Relaxed point defects in TiO2 (Pbca)

Each is one defect in a periodic cell, named by the atoms that it adds and removes. Nearby atoms may have rearranged, and its site needn't be the most stable one. Unless it was free, the lattice is the bulk crystal's, which may come from another functional.

Cr in place of one Ti atom (CrO64Ti31, charge +2), loosely relaxed in r2SCAN:
96
Lattice="0 9.1892 -5.4542 0 -9.1892 -5.4542 -10.2685 0 -5.4542" pbc="T T T"
O -8.678 0.099 -14.461
Ti -8.453 -1.194 -13.125
Ti -9.555 3.394 -13.124
O -10.101 -2.145 -13.01
O -7.878 2.476 -13.047
O -6.784 -0.103 -12.818
O -8.681 -4.736 -11.713
O -9.329 -0.106 -11.714
O -4.2 -0.104 -11.724
O -8.64 4.499 -11.733
O -7.533 -2.146 -11.529
O -5.307 2.472 -11.511
Ti -5.857 -1.215 -11.426
Ti -6.998 3.414 -11.435
Cr -9.57 -7.977 -10.492
Ti -3.293 -3.455 -10.356
Ti -8.431 -3.428 -10.404
Ti -9.561 1.174 -10.386
Ti -4.411 1.169 -10.378
Ti -8.402 5.798 -10.421
O -8.071 -7.13 -10.314
O -10.087 -2.462 -10.274
O -4.959 -2.5 -10.316
O -7.881 2.119 -10.302
O -2.706 2.101 -10.322
O -10.099 6.723 -10.28
O -6.789 -4.532 -10.087
O -6.066 0.088 -10.092
O -0.807 0.148 -10.099
O -6.764 4.705 -10.102
O -9.326 -4.475 -8.98
O -4.196 -4.513 -8.992
O -8.653 0.105 -8.985
O -3.453 0.084 -9.026
O -9.306 4.685 -9.022
O -4.201 4.702 -8.992
O -5.337 -7.076 -8.799
O -7.511 -2.467 -8.82
O -2.383 -2.498 -8.764
O -5.297 2.112 -8.784
O -0.131 2.096 -8.826
O -7.527 6.726 -8.803
Ti -7.033 -8.056 -8.687
Ti -5.816 -3.441 -8.708
Ti -0.726 -3.409 -8.699
Ti -6.987 1.196 -8.732
Ti -1.836 1.204 -8.696
Ti -5.851 5.824 -8.736
Ti -4.458 -5.851 -7.658
Ti -8.338 -1.237 -7.729
Ti -9.515 3.432 -7.739
Ti -4.406 3.411 -7.668
O -2.759 -6.711 -7.578
O -4.955 -2.121 -7.591
Ti -3.275 -1.181 -7.646
O -7.855 2.472 -7.574
O -2.731 2.484 -7.59
O -4.963 7.079 -7.58
Ti -3.296 8.032 -7.648
O -10.074 -2.055 -7.517
O -6.071 -4.697 -7.362
O -6.766 -0.105 -7.382
O -1.614 -0.095 -7.366
O -6.085 4.518 -7.361
O -0.934 4.507 -7.358
O -0.893 -4.752 -7.348
O -4.202 -0.088 -6.278
O -3.505 4.496 -6.268
O -3.499 -4.692 -6.245
O -9.24 0.066 -6.189
O -7.54 -2.094 -6.075
O -5.327 2.479 -6.061
O -0.176 2.468 -6.069
Ti -6.953 3.469 -6.063
O -0.121 -6.822 -5.955
Ti -1.942 -5.709 -5.975
O -2.397 -2.112 -6.047
Ti -5.839 -1.157 -5.995
Ti -0.716 -1.183 -5.965
Ti -1.842 3.406 -5.978
O -2.376 7.079 -6.024
Ti -0.759 7.948 -5.987
Ti -3.267 -3.365 -4.88
Ti -4.432 1.203 -4.926
O -2.753 2.117 -4.854
O -4.956 -2.459 -4.846
O -6.112 0.12 -4.664
O -1.611 -4.486 -4.621
O -0.947 0.101 -4.63
O -1.62 4.679 -4.627
O -3.516 0.097 -3.54
O -2.382 -2.466 -3.31
Ti -1.861 1.191 -3.254
O -0.183 2.112 -3.303
Ti -0.697 -3.399 -3.233
O -1.622 -0.076 -1.879

Cr in place of one Ti atom (CrO64Ti31, charge -2, atomic moments summing to 1.8 μB), loosely relaxed in r2SCAN:
96
Lattice="0 9.1892 -5.4542 0 -9.1892 -5.4542 -10.2685 0 -5.4542" pbc="T T T"
O -8.652 0.079 -14.464
Ti -8.408 -1.157 -13.11
Ti -9.562 3.403 -13.099
O -10.082 -2.121 -13.032
O -7.887 2.476 -13.034
O -6.763 -0.092 -12.833
O -8.64 -4.691 -11.722
O -9.322 -0.092 -11.728
O -4.188 -0.088 -11.729
O -8.641 4.502 -11.723
O -7.51 -2.118 -11.512
Ti -5.84 -1.182 -11.465
O -5.321 2.472 -11.514
Ti -6.995 3.415 -11.458
Ti -8.393 -3.4 -10.354
Ti -3.268 -3.406 -10.369
Ti -9.559 1.183 -10.355
Ti -4.432 1.189 -10.376
Cr -9.604 -8.006 -10.307
O -7.868 -7.061 -10.304
O -10.08 -2.473 -10.31
O -4.949 -2.467 -10.307
O -7.889 2.121 -10.313
O -2.766 2.129 -10.301
Ti -8.411 5.768 -10.347
O -10.077 6.716 -10.304
O -6.75 -4.499 -10.09
O -6.082 0.093 -10.1
O -0.963 0.101 -10.097
O -6.752 4.68 -10.09
O -9.323 -4.499 -8.998
O -4.186 -4.506 -9.006
O -8.638 0.094 -9.005
O -3.513 0.089 -9.002
O -9.328 4.682 -8.993
O -4.186 4.681 -9.002
Ti -7.011 -7.994 -8.76
O -5.327 -7.067 -8.789
O -7.508 -2.473 -8.788
O -2.377 -2.472 -8.784
O -5.32 2.12 -8.788
O -0.186 2.132 -8.774
O -7.51 6.706 -8.784
Ti -5.856 -3.397 -8.731
Ti -0.699 -3.419 -8.725
Ti -6.993 1.176 -8.729
Ti -1.859 1.185 -8.737
Ti -5.841 5.77 -8.715
Ti -4.428 -5.768 -7.652
O -2.757 -6.718 -7.58
O -10.081 -2.122 -7.581
O -4.941 -2.119 -7.577
Ti -3.266 -1.181 -7.645
Ti -8.43 -1.146 -7.578
O -7.889 2.473 -7.582
O -2.753 2.474 -7.577
Ti -9.566 3.392 -7.595
Ti -4.434 3.415 -7.639
O -4.944 7.068 -7.578
Ti -3.262 8.001 -7.638
O -6.077 -4.682 -7.365
O -0.951 -4.685 -7.361
O -6.744 -0.088 -7.369
O -1.623 -0.088 -7.364
O -6.073 4.501 -7.364
O -0.942 4.508 -7.363
O -3.522 -4.68 -6.277
O -9.319 -0.105 -6.285
O -4.18 -0.093 -6.27
O -3.509 4.51 -6.276
O -0.212 -6.721 -6.078
O -7.504 -2.126 -6.056
O -2.374 -2.124 -6.058
O -5.314 2.469 -6.058
O -0.185 2.477 -6.058
O -2.378 7.072 -6.054
Ti -1.845 -5.799 -6.003
Ti -5.831 -1.199 -5.995
Ti -0.705 -1.189 -6.004
Ti -7.013 3.371 -5.966
Ti -1.862 3.412 -6.005
Ti -0.69 8.031 -5.992
Ti -3.268 -3.428 -4.923
O -4.947 -2.476 -4.852
Ti -4.428 1.178 -4.916
O -2.753 2.122 -4.854
O -1.627 -4.504 -4.636
O -6.072 0.086 -4.641
O -0.945 0.09 -4.641
O -1.624 4.685 -4.637
O -3.511 0.088 -3.546
Ti -0.705 -3.411 -3.275
O -2.377 -2.471 -3.328
Ti -1.863 1.184 -3.277
O -0.188 2.118 -3.342
O -1.625 -0.088 -1.916

Cr in place of one Ti atom (CrO64Ti31, charge -1, atomic moments summing to 2.7 μB), loosely relaxed in r2SCAN:
96
Lattice="0 9.1892 -5.4542 0 -9.1892 -5.4542 -10.2685 0 -5.4542" pbc="T T T"
O -8.649 0.078 -14.465
Ti -8.411 -1.159 -13.122
Ti -9.562 3.402 -13.112
O -10.089 -2.12 -13.033
O -7.882 2.478 -13.035
O -6.765 -0.093 -12.833
O -8.64 -4.693 -11.716
O -9.327 -0.093 -11.727
O -4.191 -0.089 -11.728
O -8.643 4.499 -11.718
O -7.515 -2.117 -11.511
Ti -5.844 -1.184 -11.452
O -5.317 2.476 -11.513
Ti -6.995 3.415 -11.444
Ti -8.394 -3.4 -10.367
Ti -3.268 -3.401 -10.385
Ti -9.557 1.185 -10.369
Ti -4.429 1.192 -10.388
Ti -8.413 5.77 -10.358
Cr -9.6 -8.009 -10.309
O -7.864 -7.066 -10.305
O -10.085 -2.477 -10.311
O -4.952 -2.47 -10.308
O -7.882 2.119 -10.314
O -2.76 2.126 -10.301
O -10.081 6.712 -10.307
O -6.749 -4.494 -10.093
O -6.077 0.096 -10.101
O -0.962 0.102 -10.098
O -6.749 4.683 -10.093
O -9.323 -4.496 -8.994
O -4.186 -4.5 -9.001
O -8.635 0.098 -9.007
O -3.511 0.093 -8.998
O -9.33 4.685 -8.988
O -4.183 4.686 -8.997
O -5.322 -7.069 -8.789
O -7.513 -2.476 -8.786
O -2.384 -2.475 -8.787
O -5.314 2.118 -8.788
O -0.182 2.131 -8.776
O -7.513 6.702 -8.782
Ti -7.009 -7.99 -8.747
Ti -5.86 -3.394 -8.72
Ti -0.697 -3.415 -8.71
Ti -6.994 1.176 -8.715
Ti -1.857 1.187 -8.722
Ti -5.841 5.772 -8.703
Ti -4.429 -5.766 -7.664
Ti -3.268 -1.186 -7.657
Ti -4.434 3.411 -7.652
Ti -3.264 7.999 -7.65
O -2.752 -6.713 -7.581
O -10.088 -2.124 -7.585
O -4.947 -2.116 -7.577
Ti -8.435 -1.145 -7.59
O -7.884 2.476 -7.582
O -2.748 2.476 -7.577
Ti -9.567 3.388 -7.604
O -4.949 7.071 -7.578
O -6.077 -4.686 -7.37
O -0.952 -4.687 -7.366
O -6.746 -0.09 -7.37
O -1.625 -0.092 -7.367
O -6.071 4.496 -7.369
O -0.944 4.502 -7.368
O -3.521 -4.685 -6.275
O -9.324 -0.109 -6.288
O -4.183 -0.095 -6.268
O -3.51 4.504 -6.27
O -0.206 -6.72 -6.079
O -7.509 -2.126 -6.055
O -2.382 -2.121 -6.059
O -5.31 2.474 -6.058
O -0.182 2.48 -6.057
O -2.385 7.076 -6.057
Ti -1.838 -5.806 -5.989
Ti -5.837 -1.202 -5.982
Ti -0.706 -1.189 -5.989
Ti -7.016 3.368 -5.951
Ti -1.86 3.41 -5.99
Ti -0.687 8.036 -5.98
Ti -3.268 -3.429 -4.936
O -4.949 -2.48 -4.853
Ti -4.427 1.179 -4.93
O -2.747 2.118 -4.854
O -1.625 -4.499 -4.644
O -6.068 0.087 -4.642
O -0.942 0.091 -4.642
O -1.623 4.69 -4.644
O -3.508 0.095 -3.543
Ti -0.703 -3.411 -3.26
O -2.381 -2.473 -3.33
Ti -1.86 1.19 -3.262
O -0.182 2.119 -3.342
O -1.626 -0.092 -1.92

Cr in place of one Ti atom (CrO64Ti31, charge +1, atomic moments summing to 0.9 μB), loosely relaxed in r2SCAN:
96
Lattice="0 9.1892 -5.4542 0 -9.1892 -5.4542 -10.2685 0 -5.4542" pbc="T T T"
O -8.673 0.123 -14.483
Ti -8.427 -1.182 -13.128
O -7.879 2.483 -13.053
Ti -9.56 3.399 -13.137
O -10.087 -2.13 -13.026
O -6.778 -0.094 -12.839
O -8.648 -4.685 -11.74
O -9.325 -0.099 -11.729
O -4.198 -0.101 -11.73
O -8.645 4.496 -11.734
O -7.529 -2.121 -11.53
O -5.313 2.471 -11.515
Ti -5.846 -1.203 -11.438
Ti -7 3.414 -11.442
Cr -9.514 -8.03 -10.414
Ti -8.422 -3.419 -10.409
Ti -3.281 -3.445 -10.364
Ti -9.562 1.179 -10.393
Ti -4.423 1.174 -10.38
Ti -8.422 5.774 -10.389
O -7.989 -7.091 -10.326
O -10.087 -2.466 -10.289
O -4.957 -2.497 -10.321
O -7.881 2.113 -10.313
O -2.746 2.115 -10.307
O -10.097 6.724 -10.297
O -6.778 -4.521 -10.09
O -6.078 0.086 -10.097
O -0.915 0.122 -10.116
O -6.768 4.693 -10.1
O -9.321 -4.481 -8.994
O -4.191 -4.512 -8.993
O -8.658 0.101 -8.983
O -3.486 0.081 -9.014
O -9.325 4.684 -9.001
O -4.196 4.69 -8.998
O -5.319 -7.071 -8.791
O -7.509 -2.467 -8.811
O -2.385 -2.493 -8.777
O -5.31 2.108 -8.785
O -0.132 2.086 -8.848
O -7.522 6.725 -8.801
Ti -6.995 -8.008 -8.709
Ti -5.815 -3.44 -8.711
Ti -0.709 -3.427 -8.696
Ti -6.995 1.184 -8.726
Ti -1.842 1.173 -8.727
Ti -5.844 5.798 -8.729
Ti -8.35 -1.243 -7.715
Ti -3.273 -1.193 -7.654
Ti -9.551 3.389 -7.664
Ti -4.409 3.401 -7.668
Ti -3.285 8.017 -7.666
O -2.74 -6.724 -7.572
Ti -4.416 -5.817 -7.627
O -4.958 -2.124 -7.588
O -7.872 2.475 -7.58
O -2.733 2.479 -7.595
O -4.959 7.074 -7.587
O -10.075 -2.064 -7.534
O -6.069 -4.693 -7.362
O -0.928 -4.722 -7.354
O -6.768 -0.105 -7.375
O -1.622 -0.101 -7.373
O -6.08 4.504 -7.367
O -0.931 4.502 -7.369
O -3.49 -4.707 -6.257
O -4.2 -0.096 -6.277
O -3.506 4.492 -6.272
O -9.274 0.037 -6.169
O -7.546 -2.096 -6.062
O -2.389 -2.121 -6.054
O -5.324 2.478 -6.06
O -0.177 2.465 -6.083
O -0.13 -6.745 -6.005
Ti -1.837 -5.788 -5.954
Ti -5.841 -1.182 -5.984
Ti -0.714 -1.187 -5.982
Ti -6.974 3.445 -6.03
Ti -1.85 3.401 -5.99
O -2.389 7.075 -6.039
Ti -0.774 7.976 -5.961
Ti -3.263 -3.42 -4.923
O -4.956 -2.478 -4.855
Ti -4.43 1.193 -4.938
O -2.749 2.115 -4.859
O -6.097 0.113 -4.66
O -1.61 -4.497 -4.626
O -0.943 0.097 -4.646
O -1.618 4.68 -4.641
O -3.513 0.093 -3.55
O -2.38 -2.475 -3.319
Ti -1.859 1.184 -3.262
O -0.182 2.115 -3.327
Ti -0.697 -3.385 -3.236
O -1.617 -0.095 -1.911

Cr in place of one Ti atom (CrO128Ti63, atomic moments summing to 1.8 μB), loosely relaxed in r2SCAN:
192
Lattice="10.2685 -9.1892 0 10.2685 9.1892 0 0 -9.1892 10.9085" pbc="T T T"
Ti 6.997 -3.421 0.518
Ti 12.127 -3.406 0.526
Ti 5.837 1.191 0.524
Ti 10.974 1.187 0.523
Ti 16.109 1.19 0.524
Ti 6.997 5.787 0.52
Ti 12.124 5.782 0.527
Cr 11 -7.993 0.578
O 7.514 -7.067 0.613
O 12.568 -7.095 0.583
O 5.317 -2.472 0.606
O 10.45 -2.474 0.604
O 15.579 -2.478 0.601
O 7.515 2.123 0.601
O 12.654 2.119 0.602
O 10.451 6.722 0.611
O 8.643 -4.502 0.817
O 13.766 -4.525 0.824
O 4.181 0.106 0.81
O 9.324 0.097 0.813
O 14.463 0.093 0.817
O 19.611 0.13 0.814
O 8.64 4.69 0.814
O 13.776 4.688 0.816
O 11.898 -9.106 1.897
O 6.077 -4.504 1.908
O 11.211 -4.498 1.907
O 16.344 -4.499 1.907
O 6.752 0.099 1.909
O 11.892 0.094 1.908
O 17.045 0.094 1.903
O 11.208 4.688 1.908
O 10.131 -7.089 2.079
O 2.749 -2.484 2.125
O 7.881 -2.475 2.122
O 13.019 -2.477 2.12
O 18.15 -2.476 2.123
O 4.941 2.124 2.117
O 10.085 2.12 2.119
O 15.225 2.115 2.125
Ti 8.419 -8.007 2.193
Ti 13.541 -8.022 2.208
Ti 4.428 -3.411 2.2
Ti 9.555 -3.41 2.195
Ti 14.699 -3.407 2.201
Ti 8.405 1.185 2.197
Ti 13.541 1.184 2.199
Ti 9.56 5.781 2.198
Ti 5.85 -5.784 3.25
Ti 16.108 -5.779 3.248
Ti 1.848 -1.186 3.24
Ti 6.989 -1.184 3.249
O 10.445 -11.312 3.334
O 7.536 -6.709 3.325
O 12.662 -6.706 3.316
Ti 10.988 -5.774 3.25
O 5.31 -2.12 3.333
O 10.448 -2.121 3.33
O 15.585 -2.117 3.328
Ti 12.126 -1.185 3.251
Ti 17.268 -1.182 3.254
O 7.516 2.476 3.327
O 12.655 2.476 3.329
Ti 10.974 3.408 3.251
O 8.646 -9.284 3.542
O 4.2 -4.692 3.543
O 9.333 -4.697 3.536
O 14.462 -4.683 3.546
O 3.503 -0.095 3.542
O 8.638 -0.094 3.539
O 13.776 -0.095 3.542
O 9.326 4.5 3.542
O 6.076 -9.281 4.634
O 11.211 -9.288 4.637
O 1.627 -4.692 4.637
O 6.769 -4.691 4.637
O 11.895 -4.686 4.635
O 17.027 -4.688 4.637
O 6.069 -0.096 4.635
O 11.21 -0.095 4.635
O 4.958 -6.714 4.848
O 10.091 -6.724 4.826
O 15.219 -6.713 4.847
O 7.88 -2.119 4.848
O 13.016 -2.117 4.85
O 10.085 2.473 4.845
Ti 9.561 -10.378 4.932
Ti 3.278 -5.778 4.926
Ti 8.416 -5.778 4.929
Ti 13.545 -5.772 4.929
Ti 18.676 -5.779 4.926
O 2.744 -2.123 4.851
O 18.15 -2.118 4.851
Ti 4.42 -1.193 4.932
Ti 9.56 -1.183 4.925
Ti 14.697 -1.185 4.927
Ti 5.845 -8.002 5.977
Ti 10.978 -8.006 5.973
Ti 16.107 -8.006 5.977
Ti 1.852 -3.417 5.987
Ti 7.002 -3.412 5.981
Ti 12.127 -3.399 5.986
Ti 17.26 -3.411 5.984
Ti 10.977 1.186 5.98
O 10.447 -11.667 6.061
O 2.388 -7.071 6.055
O 7.524 -7.068 6.056
O 12.655 -7.067 6.052
O 17.785 -7.071 6.054
O 5.318 -2.477 6.059
O 10.448 -2.469 6.062
O 15.581 -2.472 6.06
O 9.329 -9.094 6.27
O 14.457 -9.097 6.27
O 3.509 -4.501 6.272
O 8.65 -4.497 6.272
O 13.771 -4.492 6.274
O 18.907 -4.504 6.273
O 9.325 0.093 6.267
O 14.464 0.095 6.27
O 11.204 -13.693 7.372
O 6.763 -9.092 7.363
O 11.893 -9.092 7.363
O 17.026 -9.098 7.364
O 6.074 -4.5 7.365
O 11.209 -4.49 7.367
O 16.338 -4.494 7.367
O 11.896 0.104 7.372
O 7.883 -11.666 7.578
O 13.018 -11.663 7.577
O 4.957 -7.066 7.575
O 10.088 -7.063 7.567
O 15.222 -7.069 7.575
Ti 4.428 -3.399 7.649
O 7.885 -2.474 7.58
O 13.009 -2.46 7.587
O 10.083 2.118 7.565
Ti 9.566 -12.608 7.66
Ti 3.276 -8.004 7.65
Ti 8.411 -8.003 7.652
Ti 13.543 -8.001 7.653
Ti 18.673 -8.002 7.651
Ti 9.566 -3.395 7.664
Ti 14.686 -3.399 7.662
Ti 10.962 -14.996 8.727
Ti 6.998 -10.374 8.705
Ti 12.126 -10.372 8.705
Ti 5.842 -5.781 8.705
Ti 10.975 -5.777 8.704
Ti 16.113 -5.774 8.71
Ti 7 -1.181 8.712
Ti 12.125 -1.16 8.739
O 5.314 -11.301 8.786
O 10.449 -11.31 8.788
O 15.586 -11.307 8.784
O 2.389 -6.712 8.784
O 7.518 -6.711 8.783
O 12.652 -6.71 8.781
O 17.787 -6.716 8.785
O 10.452 -2.095 8.797
O 9.321 -13.886 9.002
O 3.512 -9.274 9.003
O 8.645 -9.281 8.996
O 13.776 -9.282 8.996
O 4.186 -4.684 9
O 9.327 -4.682 8.998
O 14.459 -4.683 9
O 8.642 -0.088 8.996
O 6.76 -13.882 10.092
O 11.894 -13.872 10.088
O 6.077 -9.28 10.094
O 11.209 -9.282 10.09
O 16.343 -9.281 10.091
O 0.942 -9.241 10.134
O 6.759 -4.685 10.088
O 11.892 -4.686 10.09
O 10.089 -15.918 10.297
O 7.883 -11.308 10.301
O 13.016 -11.309 10.303
O 4.935 -6.713 10.303
O 10.084 -6.713 10.299
O 15.219 -6.714 10.303
O 7.891 -2.104 10.315
O 13.021 -2.114 10.309
Ti 8.434 -14.995 10.387
Ti 13.54 -14.946 10.354
Ti 4.432 -10.377 10.386
Ti 9.559 -10.374 10.381
Ti 14.695 -10.372 10.38
Ti 8.407 -5.775 10.38
Ti 13.541 -5.775 10.381
Ti 9.572 -1.148 10.395

Co in place of one Ti atom (CoO64Ti31, charge -1), loosely relaxed in r2SCAN:
96
Lattice="0 9.1892 -5.4542 0 -9.1892 -5.4542 -10.2685 0 -5.4542" pbc="T T T"
O -8.698 0.091 -14.497
Ti -8.432 -1.143 -13.156
Ti -9.555 3.401 -13.122
O -10.096 -2.127 -13.029
O -7.876 2.483 -13.037
O -6.794 -0.095 -12.858
O -8.645 -4.701 -11.712
O -9.327 -0.094 -11.73
O -4.2 -0.085 -11.739
O -8.642 4.497 -11.72
O -7.521 -2.117 -11.523
Ti -5.855 -1.182 -11.47
O -5.315 2.477 -11.512
Ti -6.991 3.414 -11.447
Ti -8.387 -3.39 -10.372
Ti -3.27 -3.394 -10.382
Ti -9.555 1.179 -10.373
Ti -4.43 1.187 -10.389
Ti -8.418 5.765 -10.359
Co -9.625 -8.016 -10.292
O -7.922 -7.081 -10.312
O -10.084 -2.474 -10.305
O -4.957 -2.47 -10.319
O -7.881 2.119 -10.315
O -2.761 2.128 -10.296
O -10.081 6.711 -10.296
O -6.756 -4.501 -10.088
O -6.078 0.095 -10.106
O -0.922 0.141 -10.103
O -6.751 4.684 -10.092
O -9.317 -4.484 -8.99
O -4.184 -4.501 -9.002
O -8.637 0.103 -9.001
O -3.482 0.087 -9.014
O -9.326 4.679 -8.983
O -4.188 4.686 -8.991
Ti -7.032 -7.984 -8.773
O -5.341 -7.065 -8.793
O -7.511 -2.468 -8.787
O -2.381 -2.485 -8.78
O -5.307 2.109 -8.784
O -0.143 2.121 -8.816
O -7.519 6.709 -8.79
Ti -5.867 -3.39 -8.724
Ti -0.692 -3.433 -8.704
Ti -6.989 1.169 -8.723
Ti -1.847 1.193 -8.715
Ti -5.848 5.766 -8.702
Ti -4.425 -5.762 -7.665
Ti -3.26 -1.187 -7.657
O -2.75 -6.718 -7.576
O -10.083 -2.105 -7.566
O -4.942 -2.113 -7.583
Ti -8.431 -1.12 -7.564
O -7.881 2.472 -7.582
O -2.74 2.48 -7.583
Ti -9.563 3.37 -7.599
Ti -4.445 3.415 -7.641
O -4.952 7.075 -7.582
Ti -3.259 8 -7.647
O -6.072 -4.682 -7.367
O -0.943 -4.711 -7.353
O -6.74 -0.088 -7.369
O -1.619 -0.09 -7.364
O -6.077 4.495 -7.367
O -0.937 4.5 -7.371
O -3.518 -4.69 -6.269
O -9.312 -0.079 -6.26
O -4.178 -0.092 -6.271
O -3.504 4.506 -6.271
O -7.505 -2.124 -6.054
O -2.381 -2.122 -6.057
O -5.322 2.473 -6.052
O -0.182 2.471 -6.074
O -0.195 -6.758 -6.049
Ti -1.822 -5.826 -5.973
Ti -5.826 -1.206 -5.981
Ti -0.704 -1.189 -5.984
Ti -1.854 3.41 -5.991
O -2.381 7.093 -6.04
Ti -0.672 8.049 -5.976
Ti -7.04 3.352 -5.943
Ti -3.266 -3.439 -4.936
O -4.947 -2.481 -4.855
Ti -4.427 1.176 -4.926
O -2.749 2.122 -4.854
O -1.62 -4.5 -4.636
O -6.073 0.09 -4.648
O -0.941 0.092 -4.64
O -1.618 4.688 -4.643
O -3.51 0.096 -3.543
Ti -0.698 -3.404 -3.258
O -2.377 -2.474 -3.321
Ti -1.862 1.19 -3.26
O -0.184 2.119 -3.343
O -1.623 -0.09 -1.916

Co in place of one Ti atom (CoO64Ti31, charge +3, atomic moments summing to 3.5 μB), loosely relaxed in r2SCAN:
96
Lattice="0 9.1892 -5.4542 0 -9.1892 -5.4542 -10.2685 0 -5.4542" pbc="T T T"
O -8.709 0.12 -14.462
Ti -8.452 -1.209 -13.1
O -7.874 2.487 -13.068
Ti -9.544 3.43 -13.093
O -10.098 -2.154 -12.999
O -6.791 -0.116 -12.831
O -8.69 -4.738 -11.705
O -9.318 -0.113 -11.705
O -4.199 -0.106 -11.73
O -8.64 4.51 -11.73
O -7.534 -2.153 -11.54
O -5.309 2.472 -11.509
Ti -5.85 -1.219 -11.439
Ti -6.986 3.416 -11.442
Ti -8.435 -3.43 -10.393
Ti -3.288 -3.44 -10.358
Ti -9.56 1.179 -10.389
Ti -4.419 1.164 -10.387
Ti -8.404 5.798 -10.391
Co -9.612 -8.017 -10.271
O -8.032 -7.134 -10.321
O -10.091 -2.465 -10.28
O -4.961 -2.507 -10.325
O -7.88 2.124 -10.308
O -2.704 2.093 -10.319
O -10.11 6.76 -10.263
O -6.792 -4.545 -10.08
O -6.067 0.088 -10.106
O -0.849 0.184 -10.127
O -6.769 4.716 -10.107
O -9.322 -4.475 -8.981
O -4.188 -4.519 -8.993
O -8.664 0.116 -8.973
O -3.452 0.094 -9.018
O -9.315 4.701 -9.012
O -4.206 4.71 -8.996
O -5.335 -7.078 -8.789
O -7.496 -2.472 -8.833
O -2.387 -2.495 -8.772
O -5.296 2.118 -8.788
O -0.149 2.126 -8.844
O -7.532 6.739 -8.81
Ti -6.99 -8.041 -8.682
Ti -5.811 -3.447 -8.715
Ti -0.729 -3.427 -8.679
Ti -6.971 1.194 -8.744
Ti -1.887 1.227 -8.655
Ti -5.85 5.818 -8.74
Ti -8.316 -1.231 -7.745
Ti -9.501 3.414 -7.718
Ti -4.428 3.429 -7.658
Ti -3.295 8.019 -7.655
O -2.752 -6.723 -7.568
Ti -4.44 -5.825 -7.649
O -4.949 -2.121 -7.591
Ti -3.277 -1.196 -7.648
O -7.849 2.462 -7.564
O -2.747 2.488 -7.573
O -4.957 7.082 -7.589
O -10.064 -2.079 -7.535
O -6.063 -4.691 -7.359
O -6.739 -0.116 -7.416
O -1.589 -0.099 -7.385
O -6.091 4.525 -7.369
O -0.941 4.506 -7.363
O -0.898 -4.765 -7.334
O -4.197 -0.085 -6.275
O -3.502 4.499 -6.269
O -3.505 -4.697 -6.249
O -9.237 0.003 -6.164
O -7.563 -2.063 -6.068
O -2.398 -2.111 -6.056
O -5.332 2.491 -6.059
O -0.178 2.463 -6.08
Ti -6.961 3.464 -6.056
O -0.089 -6.849 -6.01
Ti -1.934 -5.734 -5.973
Ti -5.843 -1.156 -6.003
Ti -0.718 -1.185 -5.962
Ti -1.845 3.421 -5.971
O -2.382 7.071 -6.045
Ti -0.732 7.9 -6.047
Ti -3.284 -3.376 -4.899
O -4.961 -2.454 -4.86
Ti -4.427 1.204 -4.929
O -2.756 2.125 -4.848
O -6.13 0.136 -4.679
O -1.614 -4.499 -4.631
O -0.953 0.105 -4.634
O -1.608 4.687 -4.628
O -3.514 0.102 -3.539
Ti -0.709 -3.411 -3.259
O -2.381 -2.466 -3.323
Ti -1.867 1.193 -3.262
O -0.182 2.124 -3.307
O -1.594 -0.074 -1.877

Co in place of one Ti atom (CoO64Ti31, charge -3, atomic moments summing to 3.9 μB), loosely relaxed in r2SCAN:
96
Lattice="0 9.1892 -5.4542 0 -9.1892 -5.4542 -10.2685 0 -5.4542" pbc="T T T"
O -8.627 0.075 -14.431
Ti -8.401 -1.155 -13.119
Ti -9.574 3.39 -13.115
O -10.086 -2.116 -13.033
O -7.889 2.474 -13.028
O -6.745 -0.091 -12.816
O -8.642 -4.686 -11.725
O -9.322 -0.089 -11.722
O -4.182 -0.089 -11.724
O -8.646 4.502 -11.719
O -7.506 -2.119 -11.501
Ti -5.844 -1.169 -11.471
O -5.326 2.472 -11.513
Ti -6.994 3.411 -11.467
Ti -8.385 -3.401 -10.357
Ti -3.264 -3.394 -10.365
Ti -9.56 1.184 -10.36
Ti -4.431 1.188 -10.355
Ti -8.415 5.755 -10.353
Co -9.588 -7.956 -10.322
O -7.787 -7.04 -10.303
O -10.079 -2.477 -10.313
O -4.942 -2.464 -10.306
O -7.887 2.12 -10.311
O -2.77 2.132 -10.3
O -10.071 6.715 -10.306
O -6.741 -4.485 -10.105
O -6.085 0.092 -10.094
O -1.035 0.053 -10.086
O -6.749 4.678 -10.093
O -9.322 -4.511 -9.007
O -4.185 -4.51 -9.012
O -8.64 0.094 -9.006
O -3.539 0.095 -8.985
O -9.332 4.689 -8.995
O -4.181 4.679 -9.008
Ti -7.027 -8 -8.772
O -5.316 -7.078 -8.783
O -7.506 -2.488 -8.791
O -2.379 -2.465 -8.794
Ti -1.845 1.168 -8.755
O -5.331 2.126 -8.791
O -7.508 6.702 -8.78
Ti -5.853 -3.401 -8.743
Ti -0.698 -3.406 -8.733
Ti -6.995 1.176 -8.728
O -0.219 2.138 -8.712
Ti -5.838 5.762 -8.721
O -2.758 -6.72 -7.584
Ti -4.43 -5.767 -7.649
O -10.081 -2.144 -7.595
O -4.942 -2.126 -7.576
Ti -3.276 -1.175 -7.63
Ti -8.441 -1.145 -7.577
O -7.893 2.478 -7.586
O -2.758 2.468 -7.571
Ti -9.583 3.395 -7.586
Ti -4.421 3.412 -7.627
O -4.94 7.067 -7.581
Ti -3.261 7.997 -7.62
O -6.083 -4.686 -7.372
O -0.968 -4.663 -7.374
O -6.741 -0.089 -7.367
O -1.628 -0.089 -7.357
O -6.064 4.508 -7.371
O -0.945 4.507 -7.363
O -3.533 -4.674 -6.285
O -9.322 -0.143 -6.306
O -4.182 -0.099 -6.265
O -3.508 4.508 -6.277
O -0.231 -6.683 -6.11
O -7.501 -2.133 -6.055
O -2.371 -2.127 -6.061
O -5.301 2.467 -6.064
O -2.378 7.057 -6.075
Ti -1.852 -5.787 -6.01
Ti -5.835 -1.197 -5.998
Ti -0.702 -1.19 -6.009
O -0.182 2.487 -6.033
Ti -7.011 3.367 -5.979
Ti -1.863 3.415 -6.008
Ti -0.682 8.06 -5.97
Ti -3.27 -3.429 -4.916
O -4.945 -2.476 -4.855
Ti -4.428 1.181 -4.897
O -2.749 2.121 -4.852
O -1.626 -4.504 -4.642
O -6.065 0.074 -4.632
O -0.943 0.088 -4.64
O -1.622 4.688 -4.64
O -3.5 0.084 -3.548
Ti -0.701 -3.404 -3.271
O -2.373 -2.473 -3.337
Ti -1.862 1.18 -3.275
O -0.184 2.118 -3.339
O -1.619 -0.087 -1.915
